Relaxed point defects in PtZnCu2Be8 (P-4m2)

Each is one defect in a periodic cell, named by the atoms that it adds and removes. Nearby atoms may have rearranged, and its site needn't be the most stable one. Unless it was free, the lattice is the bulk crystal's, which may come from another functional.

One interstitial H atom (Be32Cu8HPt4Zn4), relaxed in r2SCAN with the lattice free:
49
Lattice="-8.5999 0 0 -8.5999 -8.6247 -0.0149 -21.4998 -21.5513 6.0595" pbc="T T T"
Be -18.248 -10.792 0.694
Be -16.145 -10.786 0.689
Be -13.954 -10.786 0.689
Be -11.851 -10.792 0.694
Be -13.947 -6.461 0.691
Be -7.552 -6.461 0.691
Be -11.841 -6.438 0.719
Be -9.658 -6.438 0.719
Cu -15.05 -8.727 1.527
Cu -19.35 -12.923 1.588
Cu -15.05 -12.93 1.554
Cu -10.75 -8.608 1.609
Be -21.486 -16.188 2.214
Be -17.213 -16.188 2.214
Be -21.505 -13.994 2.229
Be -17.194 -13.994 2.229
Be -17.194 -11.876 2.22
Be -12.905 -11.876 2.22
Be -17.198 -9.687 2.229
Be -12.902 -9.687 2.229
Zn -23.65 -15.268 2.872
Zn -23.65 -19.407 3.023
Zn -19.35 -15.085 3.014
Zn -19.35 -10.778 3.023
Be -29.034 -21.564 3.795
Be -26.865 -21.564 3.795
Be -24.77 -21.483 3.832
Be -22.529 -21.483 3.832
Be -24.746 -17.25 3.809
Be -22.553 -17.25 3.809
Be -20.438 -17.248 3.801
Be -18.262 -17.248 3.801
H -23.65 -22.473 3.939
Cu -30.072 -23.722 4.436
Cu -25.827 -23.722 4.436
Cu -25.81 -19.38 4.451
Cu -21.489 -19.38 4.451
Be -32.249 -26.899 5.341
Be -27.95 -26.928 5.31
Be -32.249 -24.799 5.323
Be -27.95 -24.817 5.317
Be -27.95 -22.618 5.318
Be -27.95 -20.499 5.332
Be -23.65 -22.543 5.429
Be -23.65 -20.429 5.369
Pt -30.103 -25.858 6.047
Pt -25.796 -25.858 6.047
Pt -25.78 -21.545 6.045
Pt -21.519 -21.545 6.045
